Relaxed crystal structures

Ta2Nb2C3 (R-3m), relaxed in r2SCAN:
{"group": "R-3m", "cell": {"a": 3.143, "c": 30.365}, "sites": [["Ta", "6c", 0, 0, 0.126], ["Nb", "6c", 0, 0, 0.2894], ["C", "3a", 0, 0, 0], ["C", "6c", 0, 0, 0.4205]]}

Nb3C2 (C2/m), relaxed in r2SCAN:
{"group": "C2/m", "cell": {"a": 9.867, "b": 4.514, "c": 6.252, "beta": 109.59}, "sites": [["Nb", "4i", 0.0066, 0, 0.2466], ["Nb", "4i", 0.3362, 0, 0.9251], ["Nb", "4i", 0.3403, 0, 0.414], ["C", "4i", 0.1639, 0, 0.0813], ["C", "4i", 0.502, 0, 0.7495]]}
